Relaxed structures from a DFT study of interstitial Cu at the As core of the Lomer edge dislocation in GaAs (F-43m)

They can include metastable forms and reference structures, such as a clean host or a free molecule. Learned potentials proposed many of the starting structures, and made any amorphous part.

The defect in the dipole's cell (As280CuGa280, charge -3), relaxed in r2SCAN:
561
Lattice="19.9079 -20.1493 -2.0116 19.9108 20.1493 1.9971 0 0 16.0337" pbc="T T T"
Ga 19.973 -17.993 -0.003
As 22.063 -16.558 -0.005
As 18.115 -16.476 0
Ga 24.439 -12.286 -0.003
Ga 20.454 -12.239 -0.002
Ga 16.546 -12.148 -0.005
Ga 12.628 -11.993 -0.005
As 26.509 -10.894 -0.001
As 18.532 -10.757 -0.004
As 22.462 -10.808 -0.002
As 10.612 -10.684 -0.003
As 14.634 -10.687 -0.004
Ga 8.63 -6.682 -0.001
Ga 12.595 -6.682 -0.003
Ga 16.495 -6.569 -0.003
Ga 20.366 -6.478 -0.003
Ga 24.382 -6.469 -0.003
Ga 28.475 -6.418 0.001
Ga 32.523 -6.38 0.025
As 10.613 -5.369 -0.001
As 6.727 -5.23 0
As 14.499 -5.23 -0.002
As 18.348 -5.041 -0.003
As 22.308 -5.03 -0.003
As 26.343 -4.988 -0.005
As 34.681 -4.971 -0.015
Ga 9.402 -1.242 0
Ga 11.834 -1.243 0
Ga 5.569 -0.821 0.002
Ga 15.669 -0.821 -0.001
Ga 1.572 -0.734 0.002
Ga 19.672 -0.736 -0.003
Ga 23.696 -0.692 -0.005
Ga 37.383 -0.688 -0.018
Ga 27.7 -0.635 0.003
Ga 33.476 -0.554 -0.022
As 30.473 -4.932 0.058
Ga 30.65 -1.926 0.468
As 19.576 -19.393 1.998
Ga 18.316 -15.076 2.006
Ga 22.269 -15.137 2.001
As 20.347 -13.656 2.004
As 24.353 -13.739 2.002
As 16.477 -13.522 2
Ga 18.531 -9.363 2.001
Ga 22.464 -9.361 2.003
Ga 26.505 -9.409 2.011
Ga 30.514 -9.395 2.006
Ga 10.612 -9.342 2.002
Ga 14.624 -9.341 2.001
As 8.604 -8.024 2.004
As 12.62 -8.024 2.002
As 16.574 -7.939 2.001
As 20.468 -7.903 2.002
As 24.466 -7.933 2.003
As 28.487 -7.899 2.023
Ga 10.615 -4.036 2.003
Ga 6.849 -3.868 2.005
Ga 14.383 -3.868 2.003
Cu 29.848 -3.717 2.01
Ga 18.145 -3.627 2.002
Ga 22.093 -3.597 2
Ga 26.13 -3.538 2.006
Ga 34.886 -3.493 1.977
As 8.794 -2.517 2.004
As 12.437 -2.519 2.005
As 5.133 -2.214 2.006
As 16.099 -2.214 2.003
As 20.021 -2.144 2.001
As 23.997 -2.113 2.001
As 37.054 -2.104 1.984
As 28.079 -2.046 2.013
As 33.005 -1.933 1.951
Ga 8.195 1.912 2.008
Ga 13.043 1.912 2.006
Ga 4.072 2.105 2.01
Ga 17.166 2.104 2.003
Ga 21.177 2.152 2.005
Ga 25.086 2.22 2.005
Ga 35.981 2.245 2.006
Ga 28.793 2.648 1.987
Ga 32.263 2.658 1.977
As 10.618 3.107 2.008
As 6.254 3.47 2.009
As 14.982 3.47 2.005
As 19.084 3.589 2.005
As 23.039 3.661 2.004
As 26.768 3.915 1.998
As 34.286 3.925 1.991
As 30.524 4.256 1.99
Ga 8.604 7.721 2.009
Ga 12.627 7.724 2.008
Ga 16.697 7.867 2.005
Ga 20.683 7.911 2.001
Ga 24.59 8 1.999
Ga 28.507 8.156 1.994
As 10.614 9.241 2.012
As 14.626 9.262 2.009
As 18.674 9.346 2.002
As 22.605 9.393 2
As 26.501 9.462 1.997
Ga 24.641 13.581 1.997
Ga 16.737 13.693 2.002
Ga 20.766 13.674 2
As 18.823 15.124 2
As 22.787 15.109 1.998
Ga 19.961 -17.998 4.005
As 22.055 -16.562 4.004
As 18.098 -16.489 4.007
Ga 24.437 -12.289 4.009
Ga 20.455 -12.236 4.006
Ga 16.545 -12.147 4.004
Ga 12.626 -11.991 4.004
As 26.506 -10.901 4.013
As 18.531 -10.757 4.005
As 22.463 -10.807 4.007
As 10.611 -10.683 4.006
As 14.633 -10.686 4.005
Ga 8.63 -6.682 4.008
Ga 12.595 -6.682 4.006
Ga 16.496 -6.569 4.006
Ga 20.368 -6.477 4.006
Ga 24.384 -6.473 4.009
Ga 28.499 -6.404 4.047
Ga 32.504 -6.366 4.001
As 10.612 -5.369 4.008
As 6.726 -5.229 4.009
As 14.5 -5.23 4.007
As 18.35 -5.041 4.006
As 22.312 -5.03 4.004
As 26.353 -5 4.01
As 34.668 -4.97 3.979
As 30.471 -4.887 3.957
Ga 9.4 -1.242 4.009
Ga 11.833 -1.242 4.009
Ga 5.561 -0.822 4.011
Ga 15.672 -0.822 4.008
Ga 1.556 -0.736 4.012
Ga 19.68 -0.738 4.007
Ga 23.712 -0.699 4.01
Ga 37.346 -0.691 3.993
Ga 27.76 -0.639 3.999
Ga 33.317 -0.603 3.965
As 7.757 0.529 4.011
As 13.477 0.528 4.009
As 3.692 0.7 4.013
As 17.543 0.699 4.006
As 21.571 0.751 4.009
As 25.587 0.838 4.008
As 35.486 0.86 4.004
As 29.281 1.307 3.991
As 31.779 1.323 3.986
Ga 10.617 4.636 4.013
Ga 6.413 4.914 4.014
Ga 14.822 4.914 4.01
Ga 18.872 5.011 4.01
Ga 22.825 5.066 4.008
Ga 26.676 5.288 4
Ga 34.373 5.294 3.996
Ga 30.523 5.555 3.994
As 8.586 6.214 4.014
As 12.647 6.215 4.012
As 16.787 6.413 4.011
As 20.794 6.491 4.006
As 24.661 6.623 4.003
As 28.514 6.823 3.999
As 32.531 6.825 3.997
Ga 14.625 10.749 4.02
Ga 18.667 10.795 4.005
Ga 22.604 10.787 4.004
Ga 26.511 10.808 4.001
As 16.662 12.226 4.005
As 20.665 12.248 4.004
As 24.561 12.212 4.002
As 12.631 12.255 4.027
Ga 22.996 16.523 4.003
Ga 19.047 16.56 4.002
As 21.124 18.009 4.003
As 19.559 -19.399 6.006
Ga 18.314 -15.075 6.006
Ga 22.267 -15.14 6.008
As 20.346 -13.658 6.007
As 24.35 -13.743 6.011
As 16.474 -13.523 6.006
Ga 18.532 -9.362 6.009
Ga 22.464 -9.363 6.012
Ga 26.499 -9.415 6.021
Ga 30.525 -9.401 6.016
Ga 10.612 -9.341 6.011
Ga 14.624 -9.34 6.009
As 8.603 -8.024 6.012
As 12.62 -8.024 6.011
As 16.575 -7.939 6.01
As 20.471 -7.903 6.01
As 24.467 -7.935 6.013
As 28.491 -7.914 6.031
Ga 10.614 -4.035 6.012
Ga 6.843 -3.866 6.013
Ga 14.387 -3.867 6.012
Ga 18.161 -3.625 6.01
Ga 22.13 -3.596 6.007
Ga 26.224 -3.53 6.002
Ga 34.81 -3.516 5.982
Ga 30.506 -3.439 5.958
As 8.791 -2.517 6.013
As 12.438 -2.519 6.013
As 5.122 -2.215 6.014
As 16.108 -2.216 6.012
As 20.044 -2.145 6.01
As 24.054 -2.122 6.011
As 36.991 -2.115 5.994
As 28.211 -2.031 5.998
As 32.828 -2.014 5.963
Ga 8.191 1.91 6.016
Ga 13.045 1.91 6.014
Ga 4.065 2.103 6.018
Ga 17.17 2.102 6.011
Ga 21.181 2.148 6.014
Ga 25.1 2.21 6.011
Ga 35.958 2.224 6.007
Ga 28.791 2.649 5.995
Ga 32.258 2.658 5.99
As 10.617 3.106 6.016
As 6.25 3.468 6.017
As 14.984 3.469 6.013
As 19.088 3.587 6.014
As 23.047 3.653 6.01
As 26.769 3.916 6.004
As 34.281 3.923 5.999
As 30.521 4.257 5.999
Ga 8.604 7.718 6.022
Ga 12.627 7.721 6.019
Ga 16.699 7.864 6.018
Ga 20.682 7.913 6.008
Ga 24.591 8 6.007
Ga 28.507 8.157 6.003
As 10.614 9.239 6.02
As 14.628 9.255 6.022
As 18.673 9.346 6.009
As 22.605 9.393 6.008
As 26.501 9.462 6.005
Ga 24.639 13.582 6.007
Ga 16.732 13.695 6.005
Ga 20.762 13.676 6.008
As 18.818 15.125 6.005
As 22.784 15.11 6.007
Ga 19.961 -17.997 8.007
As 22.055 -16.563 8.01
As 18.103 -16.482 8.005
Ga 24.437 -12.291 8.016
Ga 20.454 -12.238 8.011
Ga 16.545 -12.146 8.009
Ga 12.626 -11.992 8.012
As 26.508 -10.902 8.022
As 18.532 -10.757 8.012
As 22.462 -10.809 8.014
As 10.611 -10.683 8.014
As 14.633 -10.687 8.012
Ga 8.63 -6.681 8.017
Ga 12.597 -6.681 8.015
Ga 16.5 -6.568 8.014
Ga 20.376 -6.476 8.014
Ga 24.393 -6.469 8.014
Ga 28.488 -6.394 8.02
Ga 32.562 -6.39 8.013
As 10.613 -5.369 8.016
As 6.725 -5.229 8.017
As 14.503 -5.23 8.015
As 18.356 -5.041 8.015
As 22.323 -5.028 8.013
As 26.367 -4.982 8.016
As 34.68 -4.972 7.998
As 30.527 -4.866 8.022
Ga 9.399 -1.241 8.017
Ga 11.833 -1.242 8.017
Ga 5.555 -0.822 8.019
Ga 15.677 -0.822 8.016
Ga 1.542 -0.738 8.02
Ga 19.689 -0.739 8.015
Ga 23.732 -0.701 8.016
Ga 37.317 -0.696 7.999
Ga 27.798 -0.649 8.003
Ga 33.244 -0.647 7.979
As 7.754 0.528 8.019
As 13.479 0.528 8.018
As 3.685 0.699 8.021
As 17.548 0.698 8.015
As 21.582 0.747 8.017
As 25.607 0.833 8.013
As 35.444 0.84 8.002
As 29.278 1.32 8.007
As 31.771 1.324 7.999
Ga 10.618 4.633 8.021
Ga 6.412 4.911 8.022
Ga 14.822 4.913 8.018
Ga 18.874 5.008 8.018
Ga 22.825 5.067 8.01
Ga 26.677 5.287 8.009
Ga 34.369 5.294 8.003
Ga 30.521 5.553 8.005
As 8.587 6.208 8.023
As 12.647 6.212 8.021
As 16.79 6.408 8.02
As 20.794 6.491 8.011
As 24.662 6.622 8.01
As 28.514 6.823 8.007
As 32.529 6.825 8.005
Ga 14.625 10.755 8.021
Ga 18.667 10.793 8.012
Ga 22.603 10.788 8.012
Ga 26.51 10.808 8.01
As 16.663 12.228 8.011
As 20.664 12.25 8.012
As 24.561 12.212 8.011
As 12.63 12.269 8.016
Ga 22.979 16.525 8.011
Ga 19.006 16.558 8.009
As 21.097 18.007 8.012
As 19.575 -19.395 10.011
Ga 18.32 -15.07 10.006
Ga 22.268 -15.14 10.013
As 20.35 -13.655 10.014
As 24.352 -13.743 10.017
As 16.477 -13.522 10.013
Ga 18.534 -9.363 10.016
Ga 22.466 -9.362 10.017
Ga 26.509 -9.402 10.02
Ga 30.526 -9.399 10.021
Ga 10.612 -9.342 10.019
Ga 14.625 -9.341 10.017
As 8.604 -8.024 10.021
As 12.621 -8.024 10.018
As 16.576 -7.939 10.018
As 20.473 -7.903 10.018
As 24.471 -7.931 10.018
As 28.508 -7.886 10.029
Ga 10.615 -4.035 10.021
Ga 6.843 -3.866 10.021
Ga 14.389 -3.867 10.019
Ga 18.164 -3.625 10.019
Ga 22.137 -3.596 10.019
Ga 26.236 -3.527 10.024
Ga 34.812 -3.521 10.009
Ga 30.527 -3.386 10.036
As 8.791 -2.517 10.021
As 12.439 -2.519 10.021
As 5.121 -2.215 10.023
As 16.11 -2.216 10.02
As 20.048 -2.145 10.019
As 24.062 -2.12 10.022
As 36.989 -2.113 10.007
As 28.218 -2.017 10.023
As 32.833 -2.009 10.009
Ga 8.192 1.91 10.024
Ga 13.045 1.91 10.022
Ga 4.067 2.103 10.024
Ga 17.168 2.103 10.018
Ga 21.182 2.148 10.02
Ga 25.088 2.218 10.009
Ga 35.966 2.227 9.995
Ga 28.787 2.651 10.019
Ga 32.26 2.655 10.011
As 10.619 3.104 10.024
As 6.252 3.467 10.024
As 14.984 3.469 10.021
As 19.088 3.585 10.022
As 23.04 3.663 10.013
As 26.765 3.918 10.014
As 34.283 3.921 10.005
As 30.522 4.254 10.009
Ga 8.606 7.716 10.026
Ga 12.63 7.719 10.026
Ga 16.7 7.865 10.022
Ga 20.683 7.911 10.015
Ga 24.591 7.999 10.015
Ga 28.507 8.156 10.012
As 10.617 9.238 10.03
As 14.628 9.26 10.025
As 18.674 9.346 10.016
As 22.605 9.393 10.015
As 26.5 9.462 10.013
Ga 24.639 13.583 10.015
Ga 16.744 13.689 10.016
Ga 20.762 13.676 10.016
As 18.816 15.126 10.016
As 22.783 15.11 10.015
Ga 19.973 -17.994 12.013
As 22.063 -16.56 12.018
As 18.12 -16.47 12.011
Ga 24.438 -12.289 12.02
Ga 20.454 -12.239 12.02
Ga 16.547 -12.147 12.018
Ga 12.628 -11.993 12.02
As 26.509 -10.898 12.02
As 18.533 -10.757 12.02
As 22.463 -10.808 12.021
As 10.612 -10.685 12.023
As 14.635 -10.687 12.02
Ga 8.63 -6.682 12.025
Ga 12.597 -6.682 12.023
Ga 16.499 -6.568 12.022
Ga 20.374 -6.476 12.022
Ga 24.392 -6.469 12.022
Ga 28.496 -6.382 12.034
Ga 32.557 -6.381 12.031
As 10.614 -5.369 12.024
As 6.726 -5.229 12.025
As 14.502 -5.23 12.023
As 18.354 -5.041 12.024
As 22.32 -5.029 12.023
As 26.361 -4.983 12.032
As 34.688 -4.972 12.019
Ga 9.4 -1.242 12.025
Ga 11.834 -1.243 12.025
Ga 5.561 -0.822 12.027
Ga 15.673 -0.822 12.024
Ga 1.556 -0.735 12.026
Ga 19.681 -0.737 12.021
Ga 23.719 -0.697 12.024
Ga 37.341 -0.689 12.009
Ga 27.745 -0.629 12.024
Ga 33.316 -0.615 12.009
As 7.758 0.529 12.027
As 13.477 0.528 12.026
As 3.694 0.701 12.028
As 17.542 0.701 12.022
As 21.573 0.749 12.024
As 25.579 0.853 12.014
As 35.487 0.866 11.997
As 29.277 1.311 12.02
As 31.776 1.316 12.012
Ga 10.619 4.633 12.028
Ga 6.413 4.911 12.029
Ga 14.823 4.913 12.025
Ga 18.872 5.011 12.024
Ga 22.823 5.069 12.018
Ga 26.674 5.288 12.019
Ga 34.373 5.295 12.007
Ga 30.522 5.553 12.014
As 8.588 6.211 12.03
As 12.648 6.213 12.029
As 16.787 6.413 12.027
As 20.792 6.493 12.02
As 24.66 6.624 12.019
As 28.513 6.822 12.015
As 32.53 6.824 12.012
Ga 14.631 10.751 12.029
Ga 18.671 10.791 12.02
Ga 22.604 10.787 12.02
Ga 26.511 10.808 12.018
As 16.667 12.226 12.021
As 20.666 12.249 12.02
As 24.561 12.211 12.018
As 12.634 12.266 12.035
Ga 22.978 16.525 12.02
Ga 19.004 16.558 12.022
As 21.095 18.006 12.022
As 30.53 -4.855 12.056
As 19.598 -19.387 14.022
Ga 18.317 -15.073 14.024
Ga 22.271 -15.138 14.024
As 20.349 -13.656 14.026
As 24.354 -13.739 14.025
As 16.478 -13.522 14.023
Ga 18.532 -9.364 14.025
Ga 22.463 -9.363 14.026
Ga 26.5 -9.41 14.022
Ga 30.524 -9.398 14.029
Ga 10.613 -9.342 14.027
Ga 14.625 -9.342 14.025
As 8.604 -8.025 14.028
As 12.621 -8.025 14.026
As 16.575 -7.94 14.026
As 20.47 -7.903 14.026
As 24.466 -7.933 14.026
As 28.492 -7.904 14.025
Ga 10.615 -4.035 14.029
Ga 6.847 -3.867 14.03
Ga 14.385 -3.868 14.027
Ga 18.152 -3.625 14.027
Ga 22.108 -3.594 14.027
Ga 26.183 -3.513 14.032
Ga 34.868 -3.498 14.019
As 8.794 -2.517 14.029
As 12.438 -2.519 14.029
As 5.131 -2.214 14.031
As 16.102 -2.215 14.028
As 20.029 -2.14 14.026
As 24.021 -2.118 14.03
As 37.038 -2.107 14.015
As 28.135 -2.002 14.021
As 32.947 -1.96 14.019
Ga 8.195 1.911 14.031
Ga 13.044 1.911 14.029
Ga 4.073 2.104 14.031
Ga 17.166 2.104 14.026
Ga 21.176 2.151 14.026
Ga 25.083 2.224 14.02
Ga 35.989 2.256 13.986
Ga 28.791 2.646 14.028
Ga 32.262 2.659 14.016
As 10.619 3.106 14.032
As 6.255 3.469 14.033
As 14.982 3.47 14.03
As 19.084 3.589 14.029
As 23.036 3.664 14.023
As 26.767 3.916 14.023
As 34.285 3.927 14.01
As 30.522 4.255 14.018
Ga 8.606 7.718 14.034
Ga 12.629 7.721 14.033
Ga 16.699 7.867 14.031
Ga 20.683 7.911 14.025
Ga 24.59 7.999 14.024
Ga 28.507 8.155 14.02
As 10.617 9.24 14.036
As 14.627 9.262 14.035
As 18.675 9.346 14.026
As 22.605 9.393 14.024
As 26.501 9.462 14.022
Ga 24.64 13.582 14.022
Ga 16.747 13.688 14.026
Ga 20.765 13.675 14.024
As 18.821 15.125 14.027
As 22.786 15.11 14.024
Ga 30.517 -3.345 14.107
As 7.762 0.53 16.036
As 13.475 0.529 16.034
As 3.703 0.703 16.037
As 17.538 0.702 16.031
As 21.561 0.754 16.032
As 25.56 0.859 16.029
As 35.563 0.909 16.003
As 29.281 1.294 16.027
As 31.801 1.309 16.013
Ga 10.618 4.635 16.037
Ga 6.414 4.913 16.037
Ga 14.822 4.914 16.034
Ga 18.872 5.011 16.033
Ga 22.825 5.068 16.03
Ga 26.675 5.287 16.027
Ga 34.376 5.293 16.018
Ga 30.523 5.555 16.021
As 8.587 6.213 16.039
As 12.647 6.215 16.038
As 16.787 6.412 16.035
As 20.794 6.492 16.03
As 24.661 6.623 16.029
As 28.514 6.822 16.024
As 32.533 6.823 16.021
Ga 14.625 10.757 16.039
Ga 18.669 10.792 16.031
Ga 22.604 10.787 16.028
Ga 26.511 10.807 16.026
As 16.666 12.226 16.032
As 20.665 12.248 16.029
As 24.561 12.211 16.027
Ga 22.992 16.525 16.029
Ga 19.037 16.559 16.032
As 21.118 18.011 16.029
As 12.63 12.271 16.051
